Computed properties of Y2FeAg (P4/mmm)

The starting structure is a guess, made by putting other elements into a known structure and scaling its cell.

How was it computed?
VASP relaxed the cell in PBEsol, with PBE PAW potentials (Fe, Y_sv, Ag), a 450 eV cutoff, Gaussian smearing of 0.1 eV. That geometry also served for the hybrid HSE06 (our DFT code) and r2SCAN+SOC (VASP). A copy was also relaxed with the machine-learned potential PET-OMat-S.

Computing times, on virtual CPUs of a shared AMD EPYC server
Method | k-points | One run
PBEsol (VASP) | 11×11×5 | not given
r2SCAN (Quantum ESPRESSO) | 11×11×5 | 4.2 min on 8 CPUs
r2SCAN+SOC (VASP) | 11×11×5 | not given
MVS (VASP) | 11×11×5 | not given
HSE06 (our DFT code) | 9×9×4 | not given
PET-OMat-S | n/a | under 1 s on 1 CPU
PBEsol+DMFT (w2dynamics) | 14×14×6 | not given
One run is the wall time to compute the 4-atom cell from scratch, at fixed geometry with those k-points, plus any analysis of its bands, orbitals and charges, which differs between methods. DMFT's k-points and times are for primitive cells, which can have fewer atoms, and one run covers its bands and all the iterations of its loop.

HSE06 tends to make a metal's bands too wide and its moments too large, so a GGA is often nearer to measurement. The density of states is a broadened average over interpolated bands, and can be 20% or more from the value at the Fermi level itself. The spins were started parallel, and another order may lie lower.

Where are the atoms?
The crystal is tetragonal (P4/mmm). Its primitive cell in POSCAR format:
Y2FeAg
1.0
3.3208 0 0
0 3.3208 0
0 0 7.3248
Fe Y Ag
1 2 1
Direct
0.5 0.5 0
0 0 0.2194
0 0 0.7806
0.5 0.5 0.5

What does the calculation predict?
Property | Method and value
Formation energy (eV/atom) | PBEsol gives −0.112, PET-OMat-S gives −0.113
Spin moment per atom (μB) | PBEsol gives 0.00, HSE06 gives 0.38, r2SCAN+SOC gives 0.27
Volume per atom (Å³) | PBEsol gives 20.19, PET-OMat-S gives 21.26
Bulk modulus (GPa) | PET-OMat-S gives 71
Density of states within 0.4 eV of E_F (states/eV per atom) | PBEsol gives 0.75, HSE06 gives 0.47, r2SCAN+SOC gives 0.88

It has no band gap in PBEsol. It has none in HSE06 either. LDA in the program GPAW has no result, as it didn't converge within the allowed steps. Local-orbital PBEsol in the program CP2K has no result, as it didn't converge within the allowed steps. Dynamical mean-field theory (PBEsol+DMFT in w2dynamics; U = 6.6 eV and J = 0.82 eV on Fe d) describes the paramagnet at 600 K. Such results depend on U and J. The paramagnet is a Fermi liquid. It has a mass enhancement of 1.4 and no large unscreened d moment.

What is known of its stability?
At 0 K, PET-OMat-S finds no imaginary vibration in a supercell of 64 atoms.